Relaxed structures: Os(0001) on Sb2O3(100) (valentinite structure)

The metal film is strained to fit the substrate, and the learned potential PET-MAD placed it. DFT then relaxed the substrate's upper half and the film's two nearest planes, with the rest of the film rigid.

The interface (48 O, 80 Os and 32 Sb atoms), relaxed in r2SCAN+rVV10:
160
Lattice="0 5.3895 0 -24.7332 0 0 0 0 29.2488" pbc="T T F"
Sb -23.117 0.977 5.501
Sb -10.75 0.977 5.501
Sb -20.172 3.672 5.5
Sb -7.805 3.672 5.5
O -19.229 1.998 6.046
O -6.862 1.998 6.046
O -24.06 4.693 6.047
O -11.693 4.693 6.047
O -21.497 0.167 6.309
O -9.131 0.167 6.309
O -21.792 2.862 6.309
O -9.425 2.862 6.309
O -24.001 1.888 7.042
O -11.635 1.888 7.042
O -19.285 4.584 7.04
O -6.919 4.584 7.04
Sb -20.017 0.999 7.525
Sb -7.651 0.999 7.525
Sb -23.271 3.694 7.527
Sb -10.904 3.694 7.527
Sb -13.944 1.716 7.853
Sb -1.578 1.716 7.853
Sb -16.975 4.412 7.855
Sb -4.608 4.412 7.855
O -17.837 0.794 8.401
O -5.47 0.794 8.401
O -13.083 3.489 8.399
O -0.717 3.489 8.399
O -15.448 2.593 8.913
O -3.081 2.593 8.913
O -15.473 5.287 8.916
O -3.106 5.287 8.916
O -13.091 0.786 9.392
O -0.725 0.786 9.392
O -17.828 3.481 9.393
O -5.461 3.481 9.393
Sb -16.975 1.731 9.948
Sb -4.608 1.731 9.948
Sb -13.942 4.426 9.948
Sb -1.575 4.426 9.948
Sb -23.136 1.023 10.376
Sb -20.143 3.715 10.379
Sb -10.709 0.915 10.538
Sb -7.834 3.612 10.529
O -19.268 1.992 10.976
O -24.01 4.69 10.971
O -6.916 1.883 11.061
O -11.628 4.574 11.066
O -21.628 0.167 11.418
O -21.651 2.86 11.418
O -9.2 0.046 11.554
O -9.341 2.743 11.555
O -23.992 2 11.907
O -19.291 4.688 11.916
O -11.634 1.805 12.097
O -6.901 4.508 12.076
Sb -20.162 1.081 12.511
Sb -23.121 3.778 12.508
Sb -7.691 0.933 12.639
Sb -10.844 3.626 12.641
Sb -1.346 1.76 12.684
Sb -17.209 4.435 12.7
Sb -13.793 1.561 12.778
Sb -4.743 4.269 12.752
O -5.426 0.687 13.332
O -13.121 3.382 13.332
O -0.623 3.518 13.342
O -17.923 0.805 13.357
O -15.407 2.531 13.744
O -3.133 5.238 13.733
O -2.786 2.509 14.032
O -15.764 5.181 14.048
O -0.532 0.683 14.086
O -18.02 3.35 14.1
O -5.335 3.244 14.328
O -13.23 0.553 14.384
Sb -16.962 1.806 14.743
Sb -1.581 4.524 14.729
Sb -4.346 1.554 14.774
Sb -14.203 4.225 14.782
Os -4.271 0.81 17.235
Os -14.129 3.507 17.244
Os -24.013 0.79 17.283
Os -19.144 0.757 17.274
Os -14.054 0.831 17.278
Os -9.218 0.794 17.281
Os -21.583 2.119 17.281
Os -16.643 2.096 17.258
Os -11.632 2.134 17.29
Os -1.694 2.1 17.284
Os -6.786 2.152 17.283
Os -23.986 3.459 17.276
Os -19.109 3.497 17.276
Os -9.17 3.493 17.277
Os -4.333 3.523 17.285
Os -21.542 4.815 17.274
Os -16.679 4.805 17.286
Os -11.611 4.837 17.286
Os -6.743 4.817 17.285
Os -1.779 4.78 17.262
Os -20.714 0.778 19.339
Os -15.749 0.767 19.34
Os -10.823 0.787 19.345
Os -5.89 0.791 19.349
Os -0.931 0.777 19.343
Os -23.193 2.129 19.339
Os -18.263 2.123 19.35
Os -13.29 2.138 19.35
Os -8.351 2.135 19.34
Os -3.394 2.144 19.336
Os -20.716 3.472 19.331
Os -15.784 3.478 19.336
Os -10.817 3.482 19.348
Os -5.885 3.475 19.35
Os -0.912 3.462 19.344
Os -23.186 4.819 19.349
Os -18.243 4.829 19.345
Os -13.286 4.836 19.336
Os -8.349 4.834 19.338
Os -3.424 4.827 19.337
Os -24.03 0.783 21.469
Os -19.083 0.783 21.469
Os -14.136 0.783 21.469
Os -9.19 0.783 21.469
Os -4.243 0.783 21.469
Os -21.556 2.13 21.469
Os -16.61 2.13 21.469
Os -11.663 2.13 21.469
Os -6.716 2.13 21.469
Os -1.77 2.13 21.469
Os -24.03 3.477 21.469
Os -19.083 3.477 21.469
Os -14.136 3.477 21.469
Os -9.19 3.477 21.469
Os -4.243 3.477 21.469
Os -21.556 4.825 21.469
Os -16.61 4.825 21.469
Os -11.663 4.825 21.469
Os -6.716 4.825 21.469
Os -1.77 4.825 21.469
Os -20.732 0.783 23.625
Os -15.785 0.783 23.625
Os -10.839 0.783 23.625
Os -5.892 0.783 23.625
Os -0.945 0.783 23.625
Os -23.205 2.13 23.625
Os -18.259 2.13 23.625
Os -13.312 2.13 23.625
Os -8.365 2.13 23.625
Os -3.419 2.13 23.625
Os -20.732 3.477 23.625
Os -15.785 3.477 23.625
Os -10.839 3.477 23.625
Os -5.892 3.477 23.625
Os -0.945 3.477 23.625
Os -23.205 4.825 23.625
Os -18.259 4.825 23.625
Os -13.312 4.825 23.625
Os -8.365 4.825 23.625
Os -3.419 4.825 23.625

The substrate's slab alone (48 O and 32 Sb atoms), relaxed in r2SCAN+rVV10:
80
Lattice="0 5.3895 0 -24.7332 0 0 0 0 29.2488" pbc="T T F"
Sb -23.117 0.977 5.501
Sb -10.75 0.977 5.501
Sb -20.172 3.672 5.5
Sb -7.805 3.672 5.5
O -19.229 1.998 6.046
O -6.862 1.998 6.046
O -24.06 4.693 6.047
O -11.693 4.693 6.047
O -21.497 0.167 6.309
O -9.131 0.167 6.309
O -21.792 2.862 6.309
O -9.425 2.862 6.309
O -24.001 1.888 7.042
O -11.635 1.888 7.042
O -19.285 4.584 7.04
O -6.919 4.584 7.04
Sb -20.017 0.999 7.525
Sb -7.651 0.999 7.525
Sb -23.271 3.694 7.527
Sb -10.904 3.694 7.527
Sb -13.944 1.716 7.853
Sb -1.578 1.716 7.853
Sb -16.975 4.412 7.855
Sb -4.608 4.412 7.855
O -17.837 0.794 8.401
O -5.47 0.794 8.401
O -13.083 3.489 8.399
O -0.717 3.489 8.399
O -15.448 2.593 8.913
O -3.081 2.593 8.913
O -15.473 5.287 8.916
O -3.106 5.287 8.916
O -13.091 0.786 9.392
O -0.725 0.786 9.392
O -17.828 3.481 9.393
O -5.461 3.481 9.393
Sb -16.975 1.731 9.948
Sb -4.608 1.731 9.948
Sb -13.942 4.426 9.948
Sb -1.575 4.426 9.948
Sb -23.115 0.967 10.378
Sb -10.748 0.967 10.378
Sb -20.171 3.66 10.38
Sb -7.805 3.66 10.38
O -19.285 1.918 10.925
O -6.918 1.918 10.925
O -24.001 4.613 10.921
O -11.635 4.613 10.921
O -21.596 0.095 11.398
O -9.229 0.095 11.398
O -21.692 2.79 11.396
O -9.325 2.79 11.396
O -24.023 1.886 11.918
O -11.656 1.886 11.918
O -19.266 4.579 11.922
O -6.899 4.579 11.922
Sb -20.093 0.972 12.475
Sb -7.726 0.972 12.475
Sb -23.192 3.668 12.472
Sb -10.826 3.668 12.472
Sb -13.827 1.678 12.742
Sb -1.46 1.678 12.742
Sb -17.094 4.371 12.743
Sb -4.728 4.371 12.743
O -17.817 0.791 13.238
O -5.45 0.791 13.238
O -13.106 3.488 13.235
O -0.74 3.488 13.235
O -15.306 2.514 13.966
O -2.94 2.514 13.966
O -15.616 5.209 13.968
O -3.25 5.209 13.968
O -13.051 0.675 14.227
O -0.684 0.675 14.227
O -17.87 3.368 14.229
O -5.504 3.368 14.229
Sb -16.92 1.7 14.778
Sb -4.554 1.7 14.778
Sb -14 4.396 14.777
Sb -1.634 4.396 14.777

The strained film alone (80 Os atoms), relaxed in r2SCAN+rVV10:
80
Lattice="0 5.3895 0 -24.7332 0 0 0 0 29.2488" pbc="T T F"
Os -23.971 0.354 17.179
Os -19.024 0.354 17.179
Os -14.077 0.354 17.179
Os -9.131 0.354 17.179
Os -4.184 0.354 17.179
Os -21.497 1.701 17.179
Os -16.551 1.701 17.179
Os -11.604 1.701 17.179
Os -6.657 1.701 17.179
Os -1.711 1.701 17.179
Os -23.971 3.049 17.179
Os -19.024 3.049 17.179
Os -14.077 3.049 17.179
Os -9.131 3.049 17.179
Os -4.184 3.049 17.179
Os -21.497 4.396 17.179
Os -16.551 4.396 17.179
Os -11.604 4.396 17.179
Os -6.657 4.396 17.179
Os -1.711 4.396 17.179
Os -20.657 0.354 19.239
Os -15.711 0.354 19.239
Os -10.764 0.354 19.239
Os -5.817 0.354 19.239
Os -0.871 0.354 19.239
Os -23.131 1.701 19.239
Os -18.184 1.701 19.239
Os -13.237 1.701 19.239
Os -8.291 1.701 19.239
Os -3.344 1.701 19.239
Os -20.657 3.049 19.239
Os -15.711 3.049 19.239
Os -10.764 3.049 19.239
Os -5.817 3.049 19.239
Os -0.871 3.048 19.239
Os -23.131 4.396 19.239
Os -18.184 4.396 19.239
Os -13.237 4.396 19.239
Os -8.291 4.396 19.239
Os -3.344 4.396 19.239
Os -23.977 0.355 21.366
Os -19.03 0.355 21.366
Os -14.083 0.355 21.366
Os -9.137 0.355 21.366
Os -4.19 0.355 21.366
Os -21.503 1.702 21.366
Os -16.557 1.702 21.366
Os -11.61 1.702 21.366
Os -6.663 1.702 21.366
Os -1.717 1.702 21.366
Os -23.977 3.05 21.366
Os -19.03 3.05 21.366
Os -14.083 3.05 21.366
Os -9.137 3.05 21.366
Os -4.19 3.05 21.366
Os -21.503 4.397 21.366
Os -16.557 4.397 21.366
Os -11.61 4.397 21.366
Os -6.663 4.397 21.366
Os -1.717 4.397 21.366
Os -20.679 0.355 23.521
Os -15.732 0.355 23.521
Os -10.786 0.355 23.521
Os -5.839 0.355 23.521
Os -0.892 0.355 23.521
Os -23.152 1.702 23.521
Os -18.205 1.702 23.521
Os -13.259 1.702 23.521
Os -8.312 1.702 23.521
Os -3.365 1.702 23.521
Os -20.679 3.05 23.521
Os -15.732 3.05 23.521
Os -10.786 3.05 23.521
Os -5.839 3.05 23.521
Os -0.892 3.05 23.521
Os -23.152 4.397 23.521
Os -18.205 4.397 23.521
Os -13.259 4.397 23.521
Os -8.312 4.397 23.521
Os -3.365 4.397 23.521
